Relaxed crystal structures

ZrCu3Hg5 (I4mm), relaxed in r2SCAN+rVV10:
{"group": "I4mm", "cell": {"a": 3.177, "c": 31.37}, "sites": [["Zr", "2a", 0, 0, 0], ["Cu", "2a", 0, 0, 0.1148], ["Cu", "2a", 0, 0, 0.2155], ["Cu", "2a", 0, 0, 0.3153], ["Hg", "2a", 0, 0, 0.5644], ["Hg", "2a", 0, 0, 0.6648], ["Hg", "2a", 0, 0, 0.7654], ["Hg", "2a", 0, 0, 0.8662], ["Hg", "2a", 0, 0, 0.4346]]}

ZrHg2 (I4/mmm), relaxed in r2SCAN+rVV10:
{"group": "I4/mmm", "cell": {"a": 3.19, "c": 12.36}, "sites": [["Zr", "2a", 0, 0, 0], ["Hg", "4e", 0, 0, 0.3353]]}

Mg3ZrHg5 (I4mm), relaxed in r2SCAN+rVV10:
{"group": "I4mm", "cell": {"a": 3.302, "c": 33.724}, "sites": [["Zr", "2a", 0, 0, 0], ["Mg", "2a", 0, 0, 0.1115], ["Mg", "2a", 0, 0, 0.2199], ["Mg", "2a", 0, 0, 0.3298], ["Hg", "2a", 0, 0, 0.5581], ["Hg", "2a", 0, 0, 0.6658], ["Hg", "2a", 0, 0, 0.7749], ["Hg", "2a", 0, 0, 0.8829], ["Hg", "2a", 0, 0, 0.4428]]}

ZrHg5Cd3 (I4mm), relaxed in r2SCAN+rVV10:
{"group": "I4mm", "cell": {"a": 3.276, "c": 36.133}, "sites": [["Zr", "2a", 0, 0, 0], ["Cd", "2a", 0, 0, 0.1078], ["Cd", "2a", 0, 0, 0.2196], ["Cd", "2a", 0, 0, 0.3338], ["Hg", "2a", 0, 0, 0.5541], ["Hg", "2a", 0, 0, 0.6641], ["Hg", "2a", 0, 0, 0.7764], ["Hg", "2a", 0, 0, 0.8882], ["Hg", "2a", 0, 0, 0.4459]]}

ZrHg3Cd5 (P31m), relaxed in r2SCAN+rVV10:
{"group": "P31m", "cell": {"a": 5.575, "c": 7.231}, "sites": [["Zr", "1a", 0, 0, 0], ["Cd", "2b", "1/3", "2/3", -0.0168], ["Hg", "3c", 0.3376, 0, 0.3217], ["Cd", "3c", 0.6706, 0, 0.6537]]}

ZrHg3Cd5 (Fmm2), relaxed in r2SCAN+rVV10:
{"group": "Fmm2", "cell": {"a": 3.049, "b": 15.656, "c": 16.128}, "sites": [["Zr", "4a", 0, 0, 0], ["Hg", "8c", 0, 0.3364, -0.0359], ["Hg", "4a", 0, 0, 0.6639], ["Cd", "4a", 0, 0, 0.3298], ["Cd", "8c", 0, 0.1677, 0.1314], ["Cd", "8c", 0, 0.1668, 0.7967]]}

HgCd2 (Fmm2), relaxed in r2SCAN+rVV10:
{"group": "Fmm2", "cell": {"a": 2.903, "b": 16.698, "c": 16.483}, "sites": [["Cd", "4a", 0, 0, 0], ["Hg", "8c", 0, 0.3359, 0.0051], ["Hg", "4a", 0, 0, 0.6667], ["Cd", "4a", 0, 0, 0.335], ["Cd", "8c", 0, 0.1678, 0.1714], ["Cd", "8c", 0, 0.1668, 0.8375]]}

ZrTi3Hg5 (I4mm), relaxed in r2SCAN+rVV10:
{"group": "I4mm", "cell": {"a": 3.052, "c": 37.122}, "sites": [["Zr", "2a", 0, 0, 0], ["Ti", "2a", 0, 0, 0.1128], ["Ti", "2a", 0, 0, 0.2205], ["Ti", "2a", 0, 0, 0.3282], ["Hg", "2a", 0, 0, 0.5586], ["Hg", "2a", 0, 0, 0.6667], ["Hg", "2a", 0, 0, 0.7743], ["Hg", "2a", 0, 0, 0.881], ["Hg", "2a", 0, 0, 0.4419]]}

ZrTi3Hg5 (I4mm), relaxed in PBEsol:
{"group": "I4mm", "cell": {"a": 3.04, "c": 36.65}, "sites": [["Zr", "2a", 0, 0, 0], ["Ti", "2a", 0, 0, 0.1129], ["Ti", "2a", 0, 0, 0.2201], ["Ti", "2a", 0, 0, 0.3274], ["Hg", "2a", 0, 0, 0.5591], ["Hg", "2a", 0, 0, 0.6665], ["Hg", "2a", 0, 0, 0.7739], ["Hg", "2a", 0, 0, 0.8799], ["Hg", "2a", 0, 0, 0.4415]]}

Hf3ZrHg5 (I4mm), relaxed in r2SCAN+rVV10:
{"group": "I4mm", "cell": {"a": 3.135, "c": 37.675}, "sites": [["Zr", "2a", 0, 0, 0], ["Hf", "2a", 0, 0, 0.1116], ["Hf", "2a", 0, 0, 0.222], ["Hf", "2a", 0, 0, 0.3326], ["Hg", "2a", 0, 0, 0.5561], ["Hg", "2a", 0, 0, 0.6668], ["Hg", "2a", 0, 0, 0.7775], ["Hg", "2a", 0, 0, 0.8869], ["Hg", "2a", 0, 0, 0.4445]]}

Mg3ZrHg5 (P4/mmm), relaxed in r2SCAN+rVV10:
{"group": "P4/mmm", "cell": {"a": 3.294, "c": 34.007}, "sites": [["Hg", "1a", 0, 0, 0], ["Zr", "2h", 0.5, 0.5, 0.0583], ["Hg", "2g", 0, 0, 0.1153], ["Hg", "2h", 0.5, 0.5, 0.1753], ["Mg", "2g", 0, 0, 0.2284], ["Hg", "2h", 0.5, 0.5, 0.283], ["Mg", "2g", 0, 0, 0.3373], ["Hg", "2h", 0.5, 0.5, 0.3914], ["Mg", "2g", 0, 0, 0.4456], ["Hg", "1d", 0.5, 0.5, 0.5]]}

Mg3ZrHg5 (R3m), relaxed in r2SCAN+rVV10:
{"group": "R3m", "cell": {"a": 4.729, "c": 30.168}, "sites": [["Hg", "3a", 0, 0, 0.098], ["Mg", "3a", 0, 0, 0.2058], ["Hg", "3a", 0, 0, 0.309], ["Mg", "3a", 0, 0, 0.4032], ["Hg", "3a", 0, 0, 0.5067], ["Mg", "3a", 0, 0, 0.6073], ["Hg", "3a", 0, 0, 0.7006], ["Zr", "3a", 0, 0, 0.8016], ["Hg", "3a", 0, 0, 0.9066]]}
